Relaxed crystal structures

YCoC2 (Amm2), relaxed in r2SCAN:
{"group": "Amm2", "cell": {"a": 3.582, "b": 4.473, "c": 5.958}, "sites": [["Y", "2a", 0, 0, 0], ["Co", "2b", 0.5, 0, 0.3847], ["C", "4e", 0.5, 0.1538, 0.6932]]}

LaCoC2 (Cc), relaxed in r2SCAN:
{"group": "Cc", "cell": {"a": 5.464, "b": 5.465, "c": 7.403, "beta": 102.3}, "sites": [["La", "4a", 0, 0.9251, 0], ["Co", "4a", 0.0582, 0.4271, 0.1934], ["C", "4a", 0.832, 0.6773, 0.2717], ["C", "4a", 0.9836, 0.5766, 0.4238]]}

LaRhC2 (P41), relaxed in r2SCAN:
{"group": "P4_1", "cell": {"a": 3.982, "c": 15.318}, "sites": [["La", "4a", 0.3491, 0.3499, 0], ["Rh", "4a", 0.8399, 0.8513, 0.0938], ["C", "4a", 0.3438, 0.8447, 0.1373], ["C", "4a", 0.1478, 0.8318, 0.2089]]}

YCoC2 (Cc), relaxed in r2SCAN:
{"group": "Cc", "cell": {"a": 5.173, "b": 5.179, "c": 7.274, "beta": 100.8}, "sites": [["Y", "4a", 0, 0.9314, 0], ["Co", "4a", 0.056, 0.4311, 0.1933], ["C", "4a", 0.826, 0.6832, 0.2732], ["C", "4a", 0.9826, 0.5745, 0.4282]]}

CaNiC2 (Amm2), relaxed in r2SCAN:
{"group": "Amm2", "cell": {"a": 3.673, "b": 4.517, "c": 6.001}, "sites": [["Ca", "2a", 0, 0, 0], ["Ni", "2b", 0.5, 0, 0.3803], ["C", "4e", 0.5, 0.147, 0.6899]]}

LaNiC2 (Amm2), relaxed in r2SCAN:
{"group": "Amm2", "cell": {"a": 4.012, "b": 4.535, "c": 6.115}, "sites": [["La", "2a", 0, 0, 0], ["Ni", "2b", 0.5, 0, 0.3889], ["C", "4e", 0.5, 0.1495, 0.6986]]}

LaIrC2 (P41), relaxed in r2SCAN:
{"group": "P4_1", "cell": {"a": 3.999, "c": 15.234}, "sites": [["La", "4a", 0.3501, 0.3475, 0], ["Ir", "4a", 0.8435, 0.8483, 0.0945], ["C", "4a", 0.3464, 0.8416, 0.1363], ["C", "4a", 0.1486, 0.8284, 0.2097]]}

SrNiC2 (Amm2), relaxed in r2SCAN:
{"group": "Amm2", "cell": {"a": 4.011, "b": 4.573, "c": 6.118}, "sites": [["Sr", "2a", 0, 0, 0], ["Ni", "2b", 0.5, 0, 0.3805], ["C", "4e", 0.5, 0.1452, 0.6871]]}

LaIrC2 (Cc), relaxed in r2SCAN:
{"group": "Cc", "cell": {"a": 5.648, "b": 5.667, "c": 7.793, "beta": 102.37}, "sites": [["La", "4a", 0, 0.9257, 0], ["Ir", "4a", 0.0593, 0.423, 0.1894], ["C", "4a", 0.8364, 0.6783, 0.2726], ["C", "4a", 0.985, 0.5861, 0.4196]]}

LaRhC2 (Amm2), relaxed in r2SCAN:
{"group": "Amm2", "cell": {"a": 3.827, "b": 4.717, "c": 6.672}, "sites": [["La", "2a", 0, 0, 0], ["Rh", "2b", 0.5, 0, 0.3766], ["C", "4e", 0.5, 0.142, 0.6837]]}

CaNiC2 (Cc), relaxed in r2SCAN:
{"group": "Cc", "cell": {"a": 5.276, "b": 5.283, "c": 7.298, "beta": 101.11}, "sites": [["Ca", "4a", 0, 0.9291, 0], ["Ni", "4a", 0.0576, 0.4311, 0.1893], ["C", "4a", 0.8282, 0.6821, 0.273], ["C", "4a", 0.9764, 0.5763, 0.421]]}

BaNiC2 (Amm2), relaxed in r2SCAN:
{"group": "Amm2", "cell": {"a": 4.396, "b": 4.627, "c": 6.192}, "sites": [["Ba", "2a", 0, 0, 0], ["Ni", "2b", 0.5, 0, 0.3762], ["C", "4e", 0.5, 0.1431, 0.6823]]}
